Relaxed structures: Ca2Sc2CP2

The amount of Ge in Ca2Sc2CP2 was varied, by putting it in place of one P atom in cells of 28 and 14 atoms. In each cell the atoms and the lattice relaxed.

Ca2Sc2CP2 (P-6m2), relaxed in r2SCAN (VASP):
{"group": "P-6m2", "cell": {"a": 3.936, "c": 11.59}, "sites": [["C", "1e", "2/3", "1/3", 0], ["Ca", "2i", "2/3", "1/3", 0.2224], ["P", "2h", "1/3", "2/3", 0.3649], ["Sc", "1c", "1/3", "2/3", 0], ["Sc", "1f", "2/3", "1/3", 0.5]]}

Ca2Sc2CP2 (P-6m2), relaxed in PBEsol (VASP):
{"group": "P-6m2", "cell": {"a": 3.892, "c": 11.493}, "sites": [["C", "1e", "2/3", "1/3", 0], ["Ca", "2i", "2/3", "1/3", 0.2218], ["P", "2h", "1/3", "2/3", 0.3666], ["Sc", "1c", "1/3", "2/3", 0], ["Sc", "1f", "2/3", "1/3", 0.5]]}

Ca2Sc2CP2 (P-6m2), relaxed in LDA (SIESTA):
{"group": "P-6m2", "cell": {"a": 3.857, "c": 11.381}, "sites": [["C", "1e", "2/3", "1/3", 0], ["Ca", "2i", "2/3", "1/3", 0.2209], ["P", "2h", "1/3", "2/3", 0.3659], ["Sc", "1c", "1/3", "2/3", 0], ["Sc", "1f", "2/3", "1/3", 0.5]]}

Ge substituting for P in Ca2Sc2CP2 (P-6m2), 12.5% Ge, relaxed in r2SCAN (VASP):
{"group": "P3m1", "cell": {"a": 7.92, "c": 11.581}, "sites": [["C", "1c", "2/3", "1/3", 0.0001], ["C", "3d", 0.1673, 0.3345, 0.001], ["Ca", "1c", "2/3", "1/3", 0.2199], ["Ca", "1c", "2/3", "1/3", 0.7794], ["Ca", "3d", 0.1612, 0.3224, 0.2231], ["Ca", "3d", 0.1654, 0.3308, 0.778], ["Ge", "1a", 0, 0, 0.6089], ["P", "1a", 0, 0, 0.3956], ["P", "3d", 0.5006, 0.0012, 0.6375], ["P", "3d", 0.5006, 0.0013, 0.3586], ["Sc", "1a", 0, 0, 0.9974], ["Sc", "1c", "2/3", "1/3", 0.4994], ["Sc", "3d", 0.0014, 0.5007, 0.0025], ["Sc", "3d", 0.1793, 0.3587, 0.4991]]}

Ge substituting for P in Ca2Sc2CP2 (P-6m2), 12.5% Ge, relaxed in PBEsol (VASP):
{"group": "P3m1", "cell": {"a": 7.816, "c": 11.521}, "sites": [["C", "1c", "2/3", "1/3", 0.0002], ["C", "3d", 0.1672, 0.3345, 0.0009], ["Ca", "1c", "2/3", "1/3", 0.2188], ["Ca", "1c", "2/3", "1/3", 0.7805], ["Ca", "3d", 0.1608, 0.3217, 0.2216], ["Ca", "3d", 0.1662, 0.3324, 0.7799], ["Ge", "1a", 0, 0, 0.6107], ["P", "1a", 0, 0, 0.3968], ["P", "3d", 0.5008, 0.0015, 0.3598], ["P", "3d", 0.501, 0.0019, 0.6357], ["Sc", "1a", 0, 0, 0.997], ["Sc", "1c", "2/3", "1/3", 0.4993], ["Sc", "3d", 0.0013, 0.5007, 0.0029], ["Sc", "3d", 0.18, 0.3601, 0.4982]]}

Ge substituting for P in Ca2Sc2CP2 (P-6m2), 12.5% Ge, relaxed in LDA (SIESTA):
{"group": "P3m1", "cell": {"a": 7.742, "c": 11.407}, "sites": [["C", "1c", "2/3", "1/3", 0.0002], ["C", "3d", 0.1671, 0.3343, 0.0009], ["Ca", "1c", "2/3", "1/3", 0.218], ["Ca", "1c", "2/3", "1/3", 0.7815], ["Ca", "3d", 0.1603, 0.3207, 0.2207], ["Ca", "3d", 0.1663, 0.3326, 0.7809], ["Ge", "1a", 0, 0, 0.613], ["P", "1a", 0, 0, 0.3953], ["P", "3d", 0.5007, 0.0014, 0.3591], ["P", "3d", 0.5011, 0.0021, 0.636], ["Sc", "1a", 0, 0, 0.9965], ["Sc", "1c", "2/3", "1/3", 0.4992], ["Sc", "3d", 0.0011, 0.5005, 0.0032], ["Sc", "3d", 0.1798, 0.3595, 0.498]]}

Ge substituting for P in Ca2Sc2CP2 (P-6m2), 25% Ge, relaxed in r2SCAN (VASP):
14
Lattice="0 1.9612 -3.3968 0 1.9612 3.3968 23.7217 0 0" pbc="T T T"
Ca 2.484 1.961 -1.132
Sc 5.694 1.961 -1.132
Ca 9.453 1.961 -1.132
C 12.012 1.961 -1.132
Ca 14.596 1.961 -1.132
Sc 17.823 1.961 -1.132
Ca 21.044 1.961 -1.132
C 23.651 1.961 -1.132
P 4.197 1.961 1.132
Ge 7.55 1.961 1.132
Sc 11.996 1.961 1.132
P 16.265 1.961 1.132
P 19.396 1.961 1.132
Sc 23.614 1.961 1.132

Ge substituting for P in Ca2Sc2CP2 (P-6m2), 25% Ge, relaxed in PBEsol (VASP):
14
Lattice="0 1.9361 -3.3534 0 1.9361 3.3534 23.6042 0 0" pbc="T T T"
Ca 2.441 1.936 -1.118
Sc 5.642 1.936 -1.118
Ca 9.45 1.936 -1.118
C 11.959 1.936 -1.118
Ca 14.53 1.936 -1.118
Sc 17.738 1.936 -1.118
Ca 20.941 1.936 -1.118
C 23.523 1.936 -1.118
P 4.176 1.936 1.118
Ge 7.509 1.936 1.118
Sc 11.962 1.936 1.118
P 16.205 1.936 1.118
P 19.275 1.936 1.118
Sc 23.484 1.936 1.118

Ge substituting for P in Ca2Sc2CP2 (P-6m2), 25% Ge, relaxed in LDA (SIESTA):
14
Lattice="0 1.918 -3.322 0 1.918 3.322 23.366 0 0" pbc="T T T"
Ca 2.408 1.918 -1.107
Sc 5.588 1.918 -1.107
Ca 9.359 1.918 -1.107
C 11.833 1.918 -1.107
Ca 14.37 1.918 -1.107
Sc 17.558 1.918 -1.107
Ca 20.742 1.918 -1.107
C 23.286 1.918 -1.107
P 4.132 1.918 1.107
Ge 7.447 1.918 1.107
Sc 11.839 1.918 1.107
P 16.031 1.918 1.107
P 19.087 1.918 1.107
Sc 23.248 1.918 1.107
